Relaxed crystal structures

Li4Sr3Bi4 (Immm), relaxed in r2SCAN+rVV10:
{"group": "Immm", "cell": {"a": 4.89, "b": 7.656, "c": 16.063}, "sites": [["Li", "8l", 0, 0.3074, 0.324], ["Sr", "2a", 0, 0, 0], ["Sr", "4j", 0.5, 0, 0.3709], ["Bi", "4h", 0, 0.1985, 0.5], ["Bi", "4i", 0, 0, 0.2141]]}

Li4Sr3Ge2Sb2 (Immm), relaxed in r2SCAN+rVV10:
{"group": "Immm", "cell": {"a": 4.692, "b": 7.245, "c": 15.749}, "sites": [["Li", "8l", 0, 0.3053, 0.3282], ["Sr", "2a", 0, 0, 0], ["Sr", "4j", 0.5, 0, 0.3702], ["Ge", "4h", 0, 0.1663, 0.5], ["Sb", "4i", 0, 0, 0.2093]]}

Li4Sr3Ge2As2 (Immm), relaxed in r2SCAN+rVV10:
{"group": "Immm", "cell": {"a": 4.492, "b": 7.098, "c": 15.288}, "sites": [["Li", "8l", 0, 0.309, 0.3227], ["Sr", "2a", 0, 0, 0], ["Sr", "4j", 0.5, 0, 0.3657], ["Ge", "4h", 0, 0.168, 0.5], ["As", "4i", 0, 0, 0.2104]]}

Li4Sr3Ge4 (Immm), relaxed in r2SCAN+rVV10:
{"group": "Immm", "cell": {"a": 4.573, "b": 7.117, "c": 15.51}, "sites": [["Li", "8l", 0, 0.3086, 0.3266], ["Sr", "2a", 0, 0, 0], ["Sr", "4j", 0.5, 0, 0.3645], ["Ge", "4h", 0, 0.1676, 0.5], ["Ge", "4i", 0, 0, 0.2089]]}

Li5Sr2Sb4 (Immm), relaxed in r2SCAN+rVV10:
{"group": "Immm", "cell": {"a": 4.739, "b": 7.119, "c": 15.722}, "sites": [["Li", "8l", 0, 0.3079, 0.3271], ["Li", "2a", 0, 0, 0], ["Sr", "4j", 0.5, 0, 0.3693], ["Sb", "4h", 0, 0.2005, 0.5], ["Sb", "4i", 0, 0, 0.2091]]}

Li5Sn6 (Immm), relaxed in r2SCAN+rVV10:
{"group": "Immm", "cell": {"a": 4.385, "b": 8.03, "c": 13.171}, "sites": [["Li", "2a", 0, 0, 0], ["Li", "4i", 0, 0, 0.3198], ["Li", "4j", 0.5, 0, 0.159], ["Sn", "4h", 0, 0.2137, 0.5], ["Sn", "8l", 0, 0.2624, 0.1643]]}

Li4Ca3Si4 (Immm), relaxed in r2SCAN+rVV10:
{"group": "Immm", "cell": {"a": 4.421, "b": 6.767, "c": 14.723}, "sites": [["Li", "8l", 0, 0.3047, 0.327], ["Ca", "2a", 0, 0, 0], ["Ca", "4j", 0.5, 0, 0.366], ["Si", "4h", 0, 0.1671, 0.5], ["Si", "4i", 0, 0, 0.2081]]}

Li5Bi6 (Immm), relaxed in r2SCAN:
{"group": "Immm", "cell": {"a": 4.642, "b": 8.609, "c": 13.948}, "sites": [["Li", "2a", 0, 0, 0], ["Li", "4i", 0, 0, 0.3333], ["Li", "4j", 0.5, 0, 0.1647], ["Bi", "4h", 0, 0.24, 0.5], ["Bi", "8l", 0, 0.2539, 0.1655]]}
